Relaxed structures from a DFT study of the reaction SiH4(g) → SiH3* + H* (dissociative adsorption) at the two atoms of one dimer (bare Si and bare Si) on clean Si(001)-2×1, with one C atom just under the site

They can include metastable forms and reference structures, such as a clean host or a free molecule. Learned potentials proposed many of the starting structures, and made any amorphous part.

A slab (CH36Si112), relaxed in r2SCAN+rVV10 with the first 64 atoms held:
149
Lattice="15.3748 0 0 0 15.3748 0 0 0 25" pbc="T T F"
H 1.922 0.789 6
H 5.766 0.789 6
H 9.609 0.789 6
H 13.453 0.789 6
H 1.922 3.055 6
H 5.766 3.055 6
H 9.609 3.055 6
H 13.453 3.055 6
H 1.922 4.633 6
H 5.766 4.633 6
H 9.609 4.633 6
H 13.453 4.633 6
H 1.922 6.899 6
H 5.766 6.899 6
H 9.609 6.899 6
H 13.453 6.899 6
H 1.922 8.476 6
H 5.766 8.476 6
H 9.609 8.476 6
H 13.453 8.476 6
H 1.922 10.742 6
H 5.766 10.742 6
H 9.609 10.742 6
H 13.453 10.742 6
H 1.922 12.32 6
H 5.766 12.32 6
H 9.609 12.32 6
H 13.453 12.32 6
H 1.922 14.586 6
H 5.766 14.586 6
H 9.609 14.586 6
H 13.453 14.586 6
Si 1.922 1.922 6.968
Si 5.766 1.922 6.968
Si 9.609 1.922 6.968
Si 13.453 1.922 6.968
Si 1.922 5.766 6.968
Si 5.766 5.766 6.968
Si 9.609 5.766 6.968
Si 13.453 5.766 6.968
Si 1.922 9.609 6.968
Si 5.766 9.609 6.968
Si 9.609 9.609 6.968
Si 13.453 9.609 6.968
Si 1.922 13.453 6.968
Si 5.766 13.453 6.968
Si 9.609 13.453 6.968
Si 13.453 13.453 6.968
Si 0 1.922 8.327
Si 3.844 1.922 8.327
Si 7.687 1.922 8.327
Si 11.531 1.922 8.327
Si 0 5.766 8.327
Si 3.844 5.766 8.327
Si 7.687 5.766 8.327
Si 11.531 5.766 8.327
Si 0 9.609 8.327
Si 3.844 9.609 8.327
Si 7.687 9.609 8.327
Si 11.531 9.609 8.327
Si 0 13.453 8.327
Si 3.844 13.453 8.327
Si 7.687 13.453 8.327
Si 11.531 13.453 8.327
Si 11.537 0 9.694
Si 15.296 0.002 9.687
Si 7.666 3.832 9.654
Si 15.373 3.847 9.69
Si 3.928 3.856 9.686
Si 11.595 3.851 9.687
Si 3.89 7.673 9.699
Si 7.649 7.694 9.669
Si 11.561 7.681 9.691
Si 15.329 7.684 9.685
Si 3.887 11.537 9.672
Si 7.661 11.537 9.676
Si 11.571 11.531 9.696
Si 15.332 11.529 9.693
Si 3.847 15.372 9.681
Si 7.621 15.373 9.678
Si 1.979 3.848 10.944
Si 9.612 3.817 10.913
Si 1.915 7.672 10.947
Si 1.934 11.529 10.933
Si 1.879 15.372 10.94
Si 9.587 7.686 10.95
Si 9.607 11.553 10.959
Si 9.564 15.369 10.951
Si 13.491 3.844 11.139
Si 5.832 3.861 11.139
Si 5.8 7.659 11.15
Si 13.444 7.686 11.143
Si 5.776 11.556 11.111
Si 5.728 15.366 11.122
Si 13.411 0.011 11.161
Si 13.453 11.519 11.171
Si 9.58 5.735 12.241
Si 1.918 1.921 12.262
Si 9.583 1.919 12.251
Si 2.042 5.76 12.292
Si 1.913 9.606 12.255
Si 9.61 9.618 12.265
Si 1.906 13.448 12.265
Si 9.58 13.465 12.298
Si 5.746 1.918 12.501
Si 13.473 5.76 12.537
Si 5.722 9.627 12.476
Si 5.756 13.46 12.549
Si 13.429 1.945 12.572
Si 6.122 5.754 12.587
Si 13.416 9.586 12.586
Si 13.433 13.457 12.565
C 7.938 5.737 13.459
Si 7.756 1.931 13.733
Si 11.403 5.703 13.739
Si 7.712 9.539 13.724
Si 0.109 1.832 13.81
Si 3.746 2.02 13.782
Si 11.367 2.077 13.798
Si 3.954 5.66 13.812
Si 0.163 5.867 13.793
Si 0.106 9.491 13.8
Si 11.353 9.575 13.833
Si 3.732 9.719 13.771
Si 3.726 13.338 13.792
Si 11.399 13.375 13.822
Si 0.095 13.557 13.811
Si 7.763 13.609 13.837
Si 8.654 7.403 14.126
Si 8.538 4.106 14.316
Si 10.502 0.045 14.517
Si 1.042 3.851 14.543
Si 2.943 7.654 14.512
Si 0.992 11.525 14.529
Si 8.666 11.548 14.542
Si 2.856 15.372 14.529
Si 10.768 7.582 14.999
Si 8.282 0.122 15.232
Si 3.291 3.846 15.238
Si 10.747 3.938 15.184
Si 0.711 7.677 15.244
Si 10.87 11.493 15.17
Si 0.634 0.006 15.255
Si 3.221 11.522 15.255
H 7.414 4.196 15.865
H 6.051 6.137 16.249
Si 6.99 5.215 16.928
H 8.218 5.91 17.362
H 6.35 4.434 18.006

A slab (CH36Si112), relaxed in r2SCAN+rVV10 with the first 64 atoms held:
149
Lattice="15.3748 0 0 0 15.3748 0 0 0 25" pbc="T T F"
H 1.922 0.789 6
H 5.766 0.789 6
H 9.609 0.789 6
H 13.453 0.789 6
H 1.922 3.055 6
H 5.766 3.055 6
H 9.609 3.055 6
H 13.453 3.055 6
H 1.922 4.633 6
H 5.766 4.633 6
H 9.609 4.633 6
H 13.453 4.633 6
H 1.922 6.899 6
H 5.766 6.899 6
H 9.609 6.899 6
H 13.453 6.899 6
H 1.922 8.476 6
H 5.766 8.476 6
H 9.609 8.476 6
H 13.453 8.476 6
H 1.922 10.742 6
H 5.766 10.742 6
H 9.609 10.742 6
H 13.453 10.742 6
H 1.922 12.32 6
H 5.766 12.32 6
H 9.609 12.32 6
H 13.453 12.32 6
H 1.922 14.586 6
H 5.766 14.586 6
H 9.609 14.586 6
H 13.453 14.586 6
Si 1.922 1.922 6.968
Si 5.766 1.922 6.968
Si 9.609 1.922 6.968
Si 13.453 1.922 6.968
Si 1.922 5.766 6.968
Si 5.766 5.766 6.968
Si 9.609 5.766 6.968
Si 13.453 5.766 6.968
Si 1.922 9.609 6.968
Si 5.766 9.609 6.968
Si 9.609 9.609 6.968
Si 13.453 9.609 6.968
Si 1.922 13.453 6.968
Si 5.766 13.453 6.968
Si 9.609 13.453 6.968
Si 13.453 13.453 6.968
Si 0 1.922 8.327
Si 3.844 1.922 8.327
Si 7.687 1.922 8.327
Si 11.531 1.922 8.327
Si 0 5.766 8.327
Si 3.844 5.766 8.327
Si 7.687 5.766 8.327
Si 11.531 5.766 8.327
Si 0 9.609 8.327
Si 3.844 9.609 8.327
Si 7.687 9.609 8.327
Si 11.531 9.609 8.327
Si 0 13.453 8.327
Si 3.844 13.453 8.327
Si 7.687 13.453 8.327
Si 11.531 13.453 8.327
Si 11.534 0.002 9.696
Si 15.299 0.001 9.686
Si 7.667 3.833 9.659
Si 15.372 3.845 9.688
Si 3.925 3.855 9.687
Si 11.595 3.851 9.69
Si 3.89 7.674 9.696
Si 7.645 7.695 9.666
Si 11.563 7.682 9.689
Si 15.331 7.685 9.68
Si 3.883 11.536 9.674
Si 7.66 11.537 9.678
Si 11.573 11.531 9.697
Si 15.334 11.529 9.694
Si 3.846 15.371 9.68
Si 7.616 15.372 9.677
Si 1.974 3.842 10.946
Si 9.613 3.819 10.925
Si 1.916 7.67 10.941
Si 9.585 7.699 10.942
Si 1.931 11.523 10.941
Si 1.881 15.367 10.942
Si 9.608 11.557 10.959
Si 9.557 15.37 10.951
Si 13.494 3.846 11.14
Si 5.831 3.859 11.14
Si 5.799 7.659 11.146
Si 13.448 7.691 11.136
Si 5.773 11.555 11.112
Si 5.724 15.364 11.124
Si 13.413 0.009 11.157
Si 13.456 11.518 11.171
Si 9.593 5.751 12.241
Si 1.919 1.915 12.266
Si 9.567 1.92 12.262
Si 2.046 5.755 12.277
Si 1.91 9.598 12.257
Si 9.609 9.623 12.265
Si 1.907 13.444 12.269
Si 9.58 13.468 12.298
Si 5.738 1.916 12.504
Si 13.502 5.771 12.53
Si 5.719 9.625 12.476
Si 13.442 1.941 12.568
Si 6.114 5.756 12.581
Si 13.426 9.583 12.586
Si 5.751 13.457 12.551
Si 13.438 13.457 12.564
C 7.932 5.739 13.454
Si 11.432 5.734 13.725
Si 7.71 9.538 13.725
Si 0.115 1.835 13.813
Si 7.727 1.917 13.769
Si 3.742 2.027 13.792
Si 11.376 2.046 13.783
Si 3.933 5.67 13.774
Si 0.185 5.888 13.794
Si 0.112 9.474 13.809
Si 11.358 9.577 13.825
Si 3.721 9.713 13.757
Si 3.724 13.34 13.799
Si 11.404 13.368 13.821
Si 0.097 13.557 13.813
Si 7.762 13.596 13.834
Si 8.645 7.394 14.13
Si 8.594 4.074 14.176
Si 2.855 0.001 14.537
Si 10.5 0.025 14.527
Si 1.048 3.864 14.526
Si 0.982 11.515 14.522
Si 8.675 11.541 14.536
Si 2.996 7.66 14.632
Si 10.763 7.591 14.991
Si 10.731 3.935 15.087
Si 8.279 0.096 15.246
Si 3.287 3.87 15.225
Si 3.21 11.512 15.24
Si 10.88 11.488 15.174
Si 0.633 0.006 15.257
Si 0.687 7.676 15.303
H 5.94 6.85 16.167
H 3.676 7.687 16.392
H 5.535 9.217 16.66
Si 5.116 7.825 16.915
H 5.04 7.503 18.356

A slab (CH36Si112), relaxed in r2SCAN+rVV10 with the first 64 atoms held:
149
Lattice="15.3748 0 0 0 15.3748 0 0 0 25" pbc="T T F"
H 1.922 0.789 6
H 5.766 0.789 6
H 9.609 0.789 6
H 13.453 0.789 6
H 1.922 3.055 6
H 5.766 3.055 6
H 9.609 3.055 6
H 13.453 3.055 6
H 1.922 4.633 6
H 5.766 4.633 6
H 9.609 4.633 6
H 13.453 4.633 6
H 1.922 6.899 6
H 5.766 6.899 6
H 9.609 6.899 6
H 13.453 6.899 6
H 1.922 8.476 6
H 5.766 8.476 6
H 9.609 8.476 6
H 13.453 8.476 6
H 1.922 10.742 6
H 5.766 10.742 6
H 9.609 10.742 6
H 13.453 10.742 6
H 1.922 12.32 6
H 5.766 12.32 6
H 9.609 12.32 6
H 13.453 12.32 6
H 1.922 14.586 6
H 5.766 14.586 6
H 9.609 14.586 6
H 13.453 14.586 6
Si 1.922 1.922 6.968
Si 5.766 1.922 6.968
Si 9.609 1.922 6.968
Si 13.453 1.922 6.968
Si 1.922 5.766 6.968
Si 5.766 5.766 6.968
Si 9.609 5.766 6.968
Si 13.453 5.766 6.968
Si 1.922 9.609 6.968
Si 5.766 9.609 6.968
Si 9.609 9.609 6.968
Si 13.453 9.609 6.968
Si 1.922 13.453 6.968
Si 5.766 13.453 6.968
Si 9.609 13.453 6.968
Si 13.453 13.453 6.968
Si 0 1.922 8.327
Si 3.844 1.922 8.327
Si 7.687 1.922 8.327
Si 11.531 1.922 8.327
Si 0 5.766 8.327
Si 3.844 5.766 8.327
Si 7.687 5.766 8.327
Si 11.531 5.766 8.327
Si 0 9.609 8.327
Si 3.844 9.609 8.327
Si 7.687 9.609 8.327
Si 11.531 9.609 8.327
Si 0 13.453 8.327
Si 3.844 13.453 8.327
Si 7.687 13.453 8.327
Si 11.531 13.453 8.327
Si 11.538 0 9.695
Si 15.296 0.002 9.687
Si 7.667 3.832 9.654
Si 15.373 3.847 9.69
Si 3.929 3.855 9.685
Si 11.596 3.852 9.687
Si 3.889 7.673 9.698
Si 7.648 7.694 9.669
Si 11.562 7.681 9.692
Si 15.329 7.684 9.686
Si 3.886 11.537 9.672
Si 7.661 11.537 9.676
Si 11.572 11.53 9.697
Si 15.332 11.529 9.693
Si 3.847 15.372 9.68
Si 7.621 15.373 9.678
Si 1.979 3.848 10.943
Si 9.612 3.818 10.913
Si 1.915 7.672 10.947
Si 9.586 7.685 10.95
Si 1.934 11.529 10.934
Si 1.879 15.372 10.94
Si 9.607 11.553 10.958
Si 9.564 15.369 10.952
Si 13.491 3.845 11.14
Si 5.833 3.86 11.138
Si 5.799 7.659 11.147
Si 13.444 7.687 11.145
Si 5.775 11.557 11.109
Si 5.728 15.366 11.122
Si 13.412 0.011 11.162
Si 13.453 11.519 11.172
Si 9.581 5.734 12.242
Si 1.919 1.921 12.262
Si 9.583 1.921 12.252
Si 2.041 5.758 12.292
Si 1.913 9.606 12.255
Si 9.609 9.618 12.264
Si 1.906 13.448 12.265
Si 9.581 13.463 12.297
Si 5.746 1.919 12.501
Si 13.474 5.762 12.54
Si 5.72 9.628 12.472
Si 5.754 13.459 12.547
Si 13.43 1.945 12.573
Si 6.121 5.754 12.584
Si 13.417 9.585 12.59
Si 13.433 13.457 12.567
C 7.936 5.738 13.456
Si 7.755 1.934 13.734
Si 11.403 5.705 13.741
Si 7.708 9.539 13.722
Si 0.111 1.833 13.81
Si 3.746 2.021 13.783
Si 11.367 2.076 13.799
Si 3.956 5.657 13.81
Si 0.165 5.867 13.796
Si 0.109 9.491 13.803
Si 11.35 9.574 13.833
Si 3.735 9.722 13.768
Si 3.726 13.339 13.792
Si 11.399 13.374 13.822
Si 0.096 13.558 13.811
Si 7.762 13.604 13.832
Si 8.65 7.403 14.122
Si 8.534 4.109 14.318
Si 10.505 0.043 14.52
Si 1.044 3.851 14.544
Si 2.952 7.654 14.509
Si 0.995 11.526 14.53
Si 8.662 11.544 14.542
Si 2.857 15.373 14.53
Si 10.759 7.584 15
Si 8.283 0.116 15.222
Si 3.294 3.846 15.242
Si 10.744 3.939 15.182
Si 0.724 7.676 15.241
Si 10.867 11.491 15.17
Si 0.635 0.007 15.255
Si 3.224 11.522 15.255
H 7.415 4.209 15.863
H 6.029 6.133 16.266
Si 6.993 5.226 16.931
H 8.218 5.94 17.345
H 6.383 4.439 18.022
